Relaxed structures: R32 Ni3Se2(10-11) on Pm-3m BaSnO3(100)

5 cells of Ni3Se2(10-11) on 5 of BaSnO3(100), with [1-321] along [012]; the film is strained by −1.0% and −2.1% in the plane and +1.7% along its normal. The learned potential PET-MAD placed the film on the substrate, for up to three pairs of terminations. DFT then relaxed up to 6 Å on each side of the interface, with the rest of the substrate held and the rest of the film rigid, and the same atoms of each slab alone.

The interface (25 Ba, 45 Ni, 75 O, 30 Se and 25 Sn atoms), relaxed in r2SCAN+rVV10:
200
Lattice="4.1233 8.2465 0 -8.2465 4.1233 0 0 0 46.08" pbc="T T F"
O -2.065 2.06 7.139
O -6.188 6.183 7.139
O -2.065 6.183 7.139
O 2.059 6.183 7.139
O -2.065 10.307 7.139
Ba -8.245 4.122 7.263
Ba -4.122 4.122 7.263
Ba 0.001 4.122 7.263
Ba -4.122 8.245 7.263
Ba 0.001 8.245 7.263
Sn -2.063 2.059 9.178
O 0 2.06 9.199
O -6.184 4.122 9.2
O -2.061 4.122 9.2
Sn -6.186 6.183 9.178
O -4.123 6.183 9.199
Sn -2.063 6.183 9.178
O 0 6.183 9.199
Sn 2.061 6.183 9.178
O -6.184 8.245 9.2
O -2.061 8.245 9.2
O 2.062 8.245 9.2
O -4.123 10.307 9.199
Sn -2.063 10.306 9.178
O 0 10.307 9.199
O -2.063 2.062 11.249
O -6.186 6.185 11.249
O -2.063 6.185 11.249
O 2.061 6.185 11.249
O -2.063 10.309 11.249
Ba -4.126 4.12 11.278
Ba -0.003 4.12 11.278
Ba -4.126 8.244 11.278
Ba -0.002 8.244 11.278
Ba 4.121 8.244 11.278
O -4.123 2.062 13.312
Sn -2.062 2.062 13.312
O 0 2.062 13.312
O -6.185 4.123 13.312
O -2.062 4.123 13.312
O 2.062 4.123 13.312
Sn -6.185 6.185 13.312
O -4.123 6.185 13.312
Sn -2.062 6.185 13.312
O 0 6.185 13.312
Sn 2.062 6.185 13.312
O -2.062 8.247 13.312
O 2.062 8.246 13.312
O -4.123 10.308 13.312
Sn -2.062 10.308 13.312
Ba 0 0 15.373
O -2.062 2.062 15.373
Ba -4.123 4.123 15.373
Ba 0 4.123 15.373
O -6.185 6.185 15.373
O -2.062 6.185 15.373
O 2.062 6.185 15.373
Ba -4.123 8.246 15.373
Ba 0 8.246 15.373
O -2.062 10.308 15.373
O -4.123 2.062 17.435
Sn -2.062 2.062 17.435
O 0 2.062 17.435
O -6.185 4.123 17.435
O -2.062 4.123 17.435
O 2.062 4.123 17.435
Sn -6.185 6.185 17.435
O -4.123 6.185 17.435
Sn -2.062 6.185 17.435
O 0 6.185 17.435
Sn 2.062 6.185 17.435
O -2.062 8.247 17.435
O 2.062 8.246 17.435
O -4.123 10.308 17.435
Sn -2.062 10.308 17.435
Ba 0 0 19.497
O -2.062 2.062 19.497
Ba -4.123 4.123 19.497
Ba 0 4.123 19.497
O -6.185 6.185 19.497
O -2.062 6.185 19.497
O 2.062 6.185 19.497
Ba -4.123 8.246 19.497
Ba 0 8.246 19.497
O -2.062 10.308 19.497
O 0.001 2.068 21.503
O -2.046 4.122 21.519
O 2.055 4.128 21.51
O 0.005 6.177 21.502
Sn -2.048 2.062 21.558
O -6.169 4.137 21.561
Sn -6.186 6.195 21.554
O -4.117 6.187 21.607
Sn -2.052 6.178 21.552
Sn 2.05 6.178 21.555
O -2.077 8.234 21.553
O 2.061 8.241 21.615
O -4.143 10.327 21.567
Sn -2.062 10.311 21.56
O 0.019 10.287 21.558
O -1.906 2.193 23.647
Ba -4.109 4.092 23.602
Ba -0.009 4.105 23.579
O -1.862 6.065 23.624
O -6.353 6.352 23.613
Ba -4.103 8.28 23.621
Ba -0.016 8.269 23.614
O -2.068 10.286 23.577
Ba -4.114 12.361 23.633
O 1.9 6.022 23.661
O -6.158 4.14 25.329
O -4.107 6.181 25.321
O -4.107 2.061 25.374
O -2.042 8.239 25.442
O -4.135 10.31 25.444
O 2.037 8.248 25.48
Sn -6.117 6.127 25.62
Sn -2.073 6.241 25.64
Sn -2.125 2.024 25.686
Sn 2.091 6.218 25.673
Sn -2.062 10.306 25.67
O -0.009 1.913 25.994
O -2.278 4.164 25.993
O -6.077 8.114 26.143
O -0.007 6.265 26.175
Ni -0.266 1.422 27.923
Ni -2.717 4.577 27.976
Se -6.481 4.364 28.137
Ni 0.271 6.922 28.131
Se -3.271 6.958 28.125
Ni -5.43 7.892 28.069
Se -0.006 9.267 28.143
Se -0.634 3.676 28.233
Se 2.563 6.06 28.276
Ni -1.977 10.384 28.253
Ni -2.392 2.339 29.002
Ni -4.862 5.639 29.119
Ni -4.045 11.452 29.233
Ni -1.652 8.117 29.294
Ni 0.922 4.84 29.364
Se -1.157 0.795 30.215
Se -3.629 4.012 30.222
Ni -7.104 5.197 30.241
Ni -1.362 4.388 30.283
Ni 1.912 6.962 30.309
Se -6.119 7.274 30.333
Ni -3.872 7.691 30.289
Ni -0.49 10.141 30.284
Se -0.383 6.516 30.368
Se -2.856 9.796 30.395
Ni -0.256 1.316 32.384
Se -0.638 3.598 32.371
Se -6.399 4.421 32.359
Ni -2.749 4.602 32.38
Se 2.669 6.087 32.361
Se -3.108 6.889 32.364
Ni 0.569 7.098 32.435
Ni -5.214 7.905 32.412
Se 0.218 9.38 32.367
Ni -1.891 10.383 32.422
Ni -2.307 2.369 33.46
Ni 0.992 4.843 33.46
Ni -4.781 5.668 33.46
Ni -1.482 8.142 33.46
Ni -3.956 11.44 33.46
Ni -1.272 4.404 34.517
Ni -7.044 5.229 34.517
Ni 2.027 6.878 34.517
Ni -3.746 7.703 34.517
Ni -0.447 10.177 34.517
Se -1.11 0.727 34.56
Se -3.584 4.025 34.56
Se -0.285 6.499 34.56
Se -6.058 7.324 34.56
Se -2.759 9.798 34.56
Ni -0.236 1.288 36.631
Se -0.525 3.601 36.59
Se -6.297 4.426 36.59
Ni -2.71 4.587 36.631
Se 2.774 6.075 36.59
Se -2.999 6.9 36.59
Ni 0.588 7.061 36.631
Ni -5.184 7.886 36.631
Se 0.3 9.374 36.59
Ni -1.886 10.36 36.631
Ni -2.192 2.391 37.737
Ni 1.107 4.865 37.737
Ni -4.665 5.69 37.737
Ni -1.367 8.164 37.737
Ni -3.841 11.462 37.737
Ni -1.187 4.574 38.584
Ni -6.959 5.399 38.584
Ni 2.112 7.048 38.584
Ni -3.661 7.873 38.584
Ni -0.362 10.347 38.584
Se -0.928 0.781 38.924
Se -3.402 4.08 38.924
Se -0.104 6.554 38.924
Se -5.876 7.378 38.924
Se -2.578 9.852 38.924

The strained slab of R32 Ni3Se2(10-11) alone (45 Ni and 30 Se atoms), relaxed in r2SCAN+rVV10:
75
Lattice="4.1233 8.2465 0 -8.2465 4.1233 0 0 0 24" pbc="T T F"
Se -0.791 3.679 6.549
Se -6.563 4.504 6.549
Se 2.508 6.153 6.549
Se -3.265 6.978 6.549
Se 0.034 9.452 6.549
Ni -0.317 1.457 6.858
Ni -2.791 4.756 6.858
Ni 0.508 7.23 6.858
Ni -5.265 8.055 6.858
Ni -1.966 10.528 6.858
Ni -2.422 2.394 7.72
Ni 0.877 4.868 7.72
Ni -4.896 5.693 7.72
Ni -1.597 8.167 7.72
Ni -4.071 11.465 7.72
Ni -1.332 4.377 8.813
Ni -7.105 5.202 8.813
Ni 1.966 6.851 8.813
Ni -3.806 7.676 8.813
Ni -0.508 10.15 8.813
Se -1.212 0.729 8.876
Se -3.686 4.028 8.876
Se -0.388 6.502 8.876
Se -6.16 7.326 8.876
Se -2.861 9.8 8.876
Ni -0.259 1.291 10.944
Se -0.627 3.584 10.899
Se -6.4 4.409 10.899
Ni -2.733 4.589 10.944
Se 2.671 6.058 10.899
Se -3.102 6.883 10.899
Ni 0.566 7.064 10.944
Ni -5.207 7.888 10.944
Se 0.197 9.357 10.899
Ni -1.908 10.362 10.944
Ni -2.31 2.352 12.001
Ni 0.989 4.825 12.001
Ni -4.784 5.65 12.001
Ni -1.485 8.124 12.001
Ni -3.959 11.423 12.001
Se -1.112 0.709 13.101
Se -3.586 4.008 13.101
Ni -1.274 4.386 13.058
Ni -7.047 5.211 13.058
Se -0.288 6.482 13.101
Ni 2.024 6.86 13.058
Se -6.06 7.306 13.101
Ni -3.748 7.685 13.058
Se -2.762 9.78 13.101
Ni -0.45 10.159 13.058
Se -0.528 3.584 15.131
Se -6.3 4.409 15.131
Se 2.771 6.058 15.131
Se -3.001 6.883 15.131
Se 0.297 9.357 15.131
Ni -0.239 1.271 15.172
Ni -2.713 4.569 15.172
Ni 0.586 7.043 15.172
Ni -5.187 7.868 15.172
Ni -1.888 10.342 15.172
Ni -2.194 2.374 16.278
Ni 1.105 4.848 16.278
Ni -4.668 5.672 16.278
Ni -1.369 8.146 16.278
Ni -3.843 11.445 16.278
Ni -1.189 4.556 17.125
Ni -6.962 5.381 17.125
Ni 2.109 7.03 17.125
Ni -3.663 7.855 17.125
Ni -0.365 10.329 17.125
Se -0.931 0.764 17.465
Se -3.405 4.062 17.465
Se -0.106 6.536 17.465
Se -5.879 7.361 17.465
Se -2.58 9.835 17.465

The interface (25 Ba, 45 Ni, 75 O, 30 Se and 25 Sn atoms), relaxed in r2SCAN+rVV10:
200
Lattice="4.1233 8.2465 0 -8.2465 4.1233 0 0 0 46.08" pbc="T T F"
Sn -2.063 2.06 6.924
O -0.001 2.059 6.906
O -6.182 4.122 6.906
O -2.059 4.122 6.906
Sn -6.187 6.184 6.924
O -4.124 6.182 6.906
Sn -2.063 6.184 6.924
O -0.001 6.182 6.906
Sn 2.06 6.184 6.924
O -6.182 8.245 6.906
O -2.059 8.245 6.906
O 2.064 8.245 6.906
O -4.124 10.306 6.906
Sn -2.063 10.307 6.924
O -0.001 10.306 6.906
Ba -4.125 4.12 8.897
Ba -0.002 4.12 8.897
Ba -4.125 8.243 8.897
Ba -0.002 8.243 8.897
Ba 4.122 8.243 8.897
O -2.062 2.061 8.951
O -6.185 6.184 8.951
O -2.062 6.184 8.951
O 2.062 6.184 8.951
O -2.062 10.307 8.951
O -4.123 2.061 11.007
Sn -2.061 2.06 11.012
O 0.001 2.061 11.007
O -6.183 4.122 11.007
O -2.059 4.122 11.007
Sn -6.184 6.183 11.012
O -4.123 6.184 11.007
Sn -2.061 6.183 11.012
O 0.001 6.184 11.007
Sn 2.062 6.183 11.012
O -6.183 8.245 11.007
O -2.059 8.245 11.007
O 2.064 8.245 11.007
O -4.122 10.308 11.007
Sn -2.061 10.306 11.012
Ba 0 0 13.067
O -2.062 2.062 13.067
Ba -4.123 4.123 13.067
Ba 0 4.123 13.067
O -6.185 6.185 13.067
O -2.062 6.185 13.067
O 2.062 6.185 13.067
Ba -4.123 8.246 13.067
Ba 0 8.246 13.067
O -2.062 10.308 13.067
O -4.123 2.062 15.129
Sn -2.062 2.062 15.129
O 0 2.062 15.129
O -6.185 4.123 15.129
O -2.062 4.123 15.129
O 2.062 4.123 15.129
Sn -6.185 6.185 15.129
O -4.123 6.185 15.129
Sn -2.062 6.185 15.129
O 0 6.185 15.129
Sn 2.062 6.185 15.129
O -2.062 8.247 15.129
O 2.062 8.246 15.129
O -4.123 10.308 15.129
Sn -2.062 10.308 15.129
Ba 0 0 17.19
O -2.062 2.062 17.19
Ba -4.123 4.123 17.19
Ba 0 4.123 17.19
O -6.185 6.185 17.19
O -2.062 6.185 17.19
O 2.062 6.185 17.19
Ba -4.123 8.246 17.19
Ba 0 8.246 17.19
O -2.062 10.308 17.19
O -4.123 2.062 19.252
Sn -2.062 2.062 19.252
O 0 2.062 19.252
O -6.185 4.123 19.252
O -2.062 4.123 19.252
O 2.062 4.123 19.252
Sn -6.185 6.185 19.252
O -4.123 6.185 19.252
Sn -2.062 6.185 19.252
O 0 6.185 19.252
Sn 2.062 6.185 19.252
O -2.062 8.247 19.252
O 2.062 8.246 19.252
O -4.123 10.308 19.252
Sn -2.062 10.308 19.252
Ba -0.001 0 21.306
O -2.034 2.064 21.309
Ba -4.127 4.119 21.3
Ba 0 4.121 21.291
O -6.192 6.173 21.315
O -2.096 6.183 21.296
O 2.082 6.165 21.305
Ba -4.125 8.256 21.295
Ba -0.002 8.257 21.296
O -2.077 10.351 21.317
O -4.13 2.076 23.322
O -2.06 4.125 23.321
Sn -2.075 6.186 23.348
O -0.004 6.19 23.278
O -2.082 8.252 23.303
O 2.067 8.254 23.322
Sn -2.054 2.063 23.381
O 0.027 2.068 23.427
Sn -6.186 6.184 23.39
O -4.149 6.171 23.396
Sn 2.055 6.189 23.371
O -6.172 8.233 23.391
O -4.128 10.327 23.38
Sn -2.065 10.327 23.4
O -6.197 4.149 23.471
Ba -0.033 4.228 25.293
Ba -0.043 8.244 25.272
Ba -4.049 8.268 25.31
O -2.093 2.07 25.394
Ba -4.048 4.053 25.376
O -2.026 6.181 25.362
O 2.009 6.238 25.396
Ba 3.994 8.191 25.417
O -2.046 10.247 25.432
O -6.129 6.262 25.532
Ni -6.361 6.169 27.337
Se -5.885 4.061 28.342
Se -2.474 6.44 28.294
Se 0.015 3.004 28.374
Se 0.866 8.952 28.357
Se -4.915 9.717 28.355
Ni 1.314 6.679 28.527
Ni -4.558 7.41 28.533
Ni -1.182 10.04 28.537
Ni -1.96 4.223 28.61
Ni 1.655 4.315 29.431
Ni -0.803 7.648 29.417
Ni -1.603 1.873 29.531
Ni -4.113 5.152 29.453
Ni -3.285 10.967 29.468
Ni -3.022 7.167 30.529
Se -0.391 0.217 30.619
Se -2.898 3.526 30.625
Ni -0.532 3.868 30.587
Ni -6.339 4.699 30.551
Se 0.419 5.982 30.576
Ni 2.749 6.35 30.555
Se -5.358 6.809 30.645
Se -2.052 9.289 30.574
Ni 0.265 9.655 30.563
Se -5.611 3.896 32.646
Se -2.306 6.38 32.63
Se 0.985 8.846 32.637
Se -4.787 9.671 32.639
Se 0.17 3.072 32.654
Ni -1.938 4.088 32.693
Ni -7.719 4.897 32.693
Ni 1.349 6.551 32.675
Ni -4.406 7.384 32.696
Ni -1.122 9.848 32.68
Ni -1.514 1.84 33.743
Ni 1.785 4.314 33.743
Ni -3.988 5.139 33.743
Ni -0.689 7.613 33.743
Ni -3.163 10.911 33.743
Se -0.317 0.198 34.843
Se -2.791 3.496 34.843
Ni -0.479 3.875 34.8
Ni -6.251 4.7 34.8
Se 0.508 5.97 34.843
Ni 2.82 6.349 34.8
Se -5.265 6.795 34.843
Ni -2.953 7.173 34.8
Se -1.966 9.269 34.843
Ni 0.346 9.648 34.8
Se 0.268 3.072 36.873
Se -5.504 3.897 36.873
Ni -1.917 4.058 36.914
Ni -7.69 4.883 36.914
Se -2.206 6.371 36.873
Ni 1.381 6.532 36.914
Ni -4.391 7.357 36.914
Se 1.093 8.845 36.873
Se -4.68 9.67 36.873
Ni -1.093 9.831 36.914
Ni -1.399 1.862 38.02
Ni 1.9 4.336 38.02
Ni -3.872 5.161 38.02
Ni -0.574 7.635 38.02
Ni -3.048 10.933 38.02
Ni -0.394 4.045 38.867
Ni -6.166 4.87 38.867
Ni 2.905 6.519 38.867
Ni -2.868 7.343 38.867
Ni 0.431 9.818 38.867
Se -0.135 0.252 39.206
Se -2.609 3.551 39.206
Se 0.689 6.025 39.206
Se -5.083 6.849 39.206
Se -1.785 9.323 39.206
